Relaxed structures: P63/mmc Mg(0001) on P63/m Si3N4(10-10)

13 cells of Mg(0001) on 5 of Si3N4(10-10), with [5-4-10] along [1-213]; the film is strained by +1.4% and −2.2% in the plane and +0.3% along its normal. The learned potential PET-MAD placed the film on the substrate, for up to three pairs of terminations. DFT then relaxed up to 6 Å on each side of the interface, with the rest of the substrate held and the rest of the film rigid, and the same atoms of each slab alone.

The interface (Mg65N120Si90), relaxed in r2SCAN+rVV10:
275
Lattice="2.9027 7.5971 0 -11.6109 7.5971 0 0 0 44.8" pbc="T T F"
N -3.626 3.792 7.191
N -0.723 3.792 7.191
N -9.431 11.389 7.191
N -6.529 11.389 7.191
N -3.626 11.389 7.191
N -9.435 6.566 7.309
N -6.533 6.566 7.309
N -3.63 6.566 7.309
N -0.727 6.566 7.309
N 2.175 6.566 7.309
Si -10.887 7.366 7.37
Si -7.984 7.366 7.37
Si -5.082 7.366 7.37
Si -2.179 7.366 7.37
Si 0.724 7.366 7.37
N -10.886 8.987 7.492
N -7.983 8.987 7.492
N -5.08 8.987 7.492
N -2.178 8.987 7.492
N 0.725 8.987 7.492
Si -0.726 2.332 7.897
Si -9.434 9.929 7.897
Si -6.531 9.929 7.897
Si -3.629 9.929 7.897
Si -0.726 9.929 7.897
Si -6.531 5.009 8.264
Si -3.628 5.009 8.264
Si -0.725 5.009 8.264
Si -9.433 12.606 8.264
Si -6.53 12.606 8.264
N -7.982 5.274 9.22
N -5.079 5.274 9.22
N -2.177 5.274 9.22
N 0.726 5.274 9.22
N -7.982 12.871 9.22
N -0.725 2.349 9.653
N -9.434 9.946 9.653
N -6.531 9.946 9.653
N -3.628 9.946 9.653
N -0.725 9.946 9.653
Si -2.177 2.409 10.596
Si 0.726 2.409 10.596
Si -7.982 10.006 10.596
Si -5.079 10.006 10.596
Si -2.177 10.006 10.596
Si -7.984 5.399 10.956
Si -5.081 5.399 10.956
Si -2.179 5.399 10.956
Si 0.724 5.399 10.956
Si -7.984 12.996 10.956
N -9.436 6.233 11.398
N -6.533 6.233 11.398
N -3.63 6.233 11.398
N -0.728 6.233 11.398
N 2.175 6.233 11.398
N -5.08 3.803 11.62
N -2.177 3.803 11.62
N 0.725 3.803 11.62
N -10.886 8.612 11.614
N -7.983 8.612 11.614
N -5.08 8.612 11.614
N -2.177 8.612 11.614
N 0.725 8.612 11.614
N -7.983 11.4 11.62
N -5.08 11.4 11.62
Si -9.434 7.812 12.107
Si -6.531 7.812 12.107
Si -3.628 7.812 12.107
Si -0.726 7.812 12.107
Si 2.177 7.812 12.107
Si -5.08 3.583 13.343
Si -2.177 3.583 13.343
Si 0.726 3.583 13.343
Si -7.983 11.18 13.343
Si -5.08 11.18 13.343
N -3.628 2.776 13.842
N -0.726 2.776 13.842
N -9.434 7.597 13.821
N -6.531 7.597 13.821
N -3.628 7.597 13.821
N -0.726 7.597 13.821
N 2.177 7.597 13.821
N -9.434 10.373 13.842
N -6.531 10.373 13.842
N -3.628 10.373 13.842
N -5.08 5.169 14.043
N -2.177 5.169 14.043
N 0.726 5.169 14.043
N -7.983 12.766 14.043
N -5.08 12.766 14.043
Si -6.531 6.005 14.492
Si -3.628 6.005 14.492
Si -0.726 6.005 14.492
Si 2.177 6.005 14.492
Si -6.531 13.602 14.492
Si -0.726 1.377 14.865
Si -9.434 8.974 14.865
Si -6.531 8.974 14.865
Si -3.628 8.974 14.865
Si -0.726 8.974 14.865
N -10.885 9.003 15.813
N -7.983 9.003 15.813
N -5.08 9.003 15.813
N -2.177 9.003 15.813
N 0.726 9.003 15.813
N -9.434 6.191 16.215
N -6.531 6.191 16.215
N -3.628 6.191 16.215
N -0.726 6.191 16.215
N 2.177 6.191 16.215
Si -7.983 6.22 17.164
Si -5.08 6.22 17.164
Si -2.177 6.22 17.164
Si 0.726 6.22 17.164
Si -7.983 13.817 17.164
Si -2.177 1.592 17.537
Si -10.885 9.189 17.537
Si -7.983 9.189 17.537
Si -5.08 9.189 17.537
Si -2.177 9.189 17.537
N -3.628 2.428 17.986
N -0.726 2.428 17.986
N -9.434 10.025 17.986
N -6.531 10.025 17.986
N -3.628 10.025 17.986
N -5.08 4.821 18.187
N -2.177 4.821 18.187
N 0.726 4.821 18.187
N -10.885 7.597 18.207
N -7.983 7.597 18.207
N -5.08 7.597 18.207
N -2.177 7.597 18.207
N 0.726 7.597 18.207
N -7.983 12.418 18.187
N -5.08 12.418 18.187
Si -3.628 4.014 18.686
Si -0.726 4.014 18.686
Si -9.434 11.611 18.686
Si -6.531 11.611 18.686
Si -3.628 11.611 18.686
Si -10.885 7.382 19.922
Si -7.983 7.382 19.922
Si -5.08 7.382 19.922
Si -2.177 7.382 19.922
Si 0.726 7.382 19.922
N -3.628 3.808 20.4
N -0.73 3.803 20.405
N -9.434 6.573 20.422
N -6.53 6.575 20.431
N -3.63 6.578 20.433
N -0.728 6.578 20.427
N 2.176 6.575 20.421
N -9.44 11.392 20.408
N -6.532 11.393 20.404
N -3.626 11.401 20.402
N -10.883 8.968 20.611
N -7.991 8.968 20.615
N -5.09 8.973 20.598
N -2.18 8.975 20.595
N 0.732 8.973 20.603
Si -3.637 9.8 21.049
Si -0.725 9.803 21.045
Si -0.719 2.204 21.066
Si -9.438 9.797 21.086
Si -6.54 9.796 21.072
Si -0.734 5.18 21.448
Si -9.436 12.775 21.44
Si -6.529 12.772 21.442
Si -6.529 5.176 21.455
Si -3.635 5.177 21.455
N -5.08 5.201 22.423
N -2.183 5.219 22.414
N 0.72 5.225 22.395
N -7.984 12.805 22.388
N -5.08 12.799 22.401
N -0.707 2.37 22.787
N -9.443 9.949 22.816
N -6.549 9.938 22.797
N -3.648 9.944 22.766
N -0.724 9.969 22.756
Si -2.171 2.343 23.705
Si -5.09 9.943 23.734
Si -2.184 9.914 23.687
Si 0.72 2.388 23.782
Si -7.991 9.961 23.773
Si -7.981 5.246 24.135
Si -2.201 5.225 24.145
Si 0.734 5.266 24.116
Si -7.97 12.861 24.114
Si -5.083 5.203 24.165
N -2.187 8.42 24.577
N 0.687 8.451 24.587
N -6.528 13.683 24.63
N -6.532 6.041 24.678
N -3.644 6.021 24.732
N -0.738 6.002 24.738
N 2.188 6.066 24.651
N -7.996 8.501 24.745
N -5.09 8.473 24.683
N -5.052 3.608 24.816
N -2.159 3.649 24.824
N -10.918 8.531 24.76
N -7.961 11.305 24.834
N -5.062 11.267 24.821
N 0.741 3.723 24.855
Si -9.46 7.707 25.32
Si -6.536 7.694 25.32
Si -3.624 7.709 25.28
Si -0.737 7.697 25.293
Si 2.119 7.711 25.287
Mg -3.544 3.097 26.233
Mg -0.749 4.209 26.31
Mg -3.561 11.1 26.297
Mg -6.477 11.27 26.336
Mg -9.392 11.597 26.344
Mg 0.507 1.517 27.321
Mg -3.837 5.863 27.383
Mg -8.108 8.861 27.541
Mg -6.908 6.183 27.602
Mg -5.021 8.6 27.591
Mg -7.143 13.986 27.649
Mg 1.061 7.27 27.674
Mg -1.879 8.167 27.671
Mg -4.31 3.25 29.351
Mg -4.571 11.37 29.432
Mg 0.859 4.891 29.509
Mg -1.23 2.599 29.599
Mg -7.683 11.868 29.601
Mg -2.162 5.59 29.837
Mg -9.681 9.626 30.021
Mg -5.323 6.158 30.076
Mg -8.477 6.727 30.128
Mg -6.507 9.067 30.116
Mg -8.714 14.889 30.08
Mg -0.242 7.938 30.185
Mg -3.37 8.529 30.152
Mg 0.295 1.562 32.551
Mg -2.831 2.147 32.551
Mg -0.821 4.484 32.551
Mg -3.947 5.068 32.551
Mg -7.073 5.653 32.551
Mg 1.188 6.822 32.551
Mg -1.938 7.406 32.551
Mg -5.064 7.99 32.551
Mg -8.19 8.575 32.551
Mg -3.054 10.328 32.551
Mg -6.18 10.912 32.551
Mg -9.306 11.497 32.551
Mg -7.296 13.834 32.551
Mg -1.106 2.683 35.151
Mg -4.232 3.268 35.151
Mg 0.903 5.021 35.151
Mg -2.223 5.605 35.151
Mg -5.349 6.19 35.151
Mg -8.475 6.774 35.151
Mg -0.213 7.943 35.151
Mg -3.339 8.527 35.151
Mg -6.465 9.112 35.151
Mg -9.591 9.696 35.151
Mg -4.455 11.449 35.151
Mg -7.582 12.034 35.151
Mg -8.698 14.956 35.151
Mg 0.297 1.564 37.772
Mg -2.829 2.148 37.772
Mg -0.819 4.486 37.772
Mg -3.945 5.071 37.772
Mg -7.071 5.655 37.772
Mg 1.19 6.824 37.772
Mg -1.936 7.408 37.772
Mg -5.062 7.992 37.772
Mg -8.188 8.577 37.772
Mg -3.052 10.33 37.772
Mg -6.178 10.914 37.772
Mg -9.304 11.499 37.772
Mg -7.295 13.836 37.772

The strained slab of P63/mmc Mg(0001) alone (Mg65), relaxed in r2SCAN+rVV10:
65
Lattice="2.9027 7.5971 0 -11.6109 7.5971 0 0 0 24" pbc="T T F"
Mg 0.167 1.445 6.787
Mg -2.96 2.03 6.786
Mg -0.95 4.368 6.784
Mg -4.076 4.952 6.786
Mg -7.202 5.537 6.784
Mg 1.058 6.705 6.787
Mg -2.067 7.289 6.784
Mg -5.191 7.874 6.778
Mg -8.318 8.459 6.782
Mg -3.184 10.211 6.789
Mg -6.308 10.797 6.793
Mg -9.435 11.381 6.788
Mg -7.427 13.719 6.785
Mg -1.236 2.552 9.406
Mg -4.363 3.137 9.409
Mg 0.773 4.885 9.41
Mg -2.354 5.475 9.406
Mg -5.478 6.06 9.407
Mg -8.604 6.641 9.404
Mg -0.343 7.811 9.405
Mg -3.471 8.396 9.404
Mg -6.595 8.979 9.403
Mg -9.719 9.562 9.405
Mg -4.585 11.319 9.409
Mg -7.711 11.9 9.408
Mg -8.829 14.821 9.408
Mg 0.164 1.442 12.001
Mg -2.962 2.027 12.001
Mg -0.952 4.364 12.001
Mg -4.078 4.949 12.001
Mg -7.204 5.533 12.001
Mg 1.057 6.702 12.001
Mg -2.069 7.286 12.001
Mg -5.195 7.87 12.001
Mg -8.321 8.455 12.001
Mg -3.185 10.208 12.001
Mg -6.311 10.792 12.001
Mg -9.437 11.377 12.001
Mg -7.428 13.714 12.001
Mg -1.237 2.563 14.601
Mg -4.363 3.148 14.601
Mg 0.772 4.901 14.601
Mg -2.354 5.485 14.601
Mg -5.48 6.07 14.601
Mg -8.606 6.654 14.601
Mg -0.344 7.823 14.601
Mg -3.47 8.407 14.601
Mg -6.596 8.992 14.601
Mg -9.722 9.576 14.601
Mg -4.587 11.329 14.601
Mg -7.713 11.914 14.601
Mg -8.829 14.836 14.601
Mg 0.166 1.444 17.222
Mg -2.96 2.029 17.222
Mg -0.95 4.366 17.222
Mg -4.076 4.951 17.222
Mg -7.202 5.535 17.222
Mg 1.059 6.704 17.222
Mg -2.067 7.288 17.222
Mg -5.193 7.873 17.222
Mg -8.319 8.457 17.222
Mg -3.183 10.21 17.222
Mg -6.309 10.794 17.222
Mg -9.435 11.379 17.222
Mg -7.426 13.716 17.222
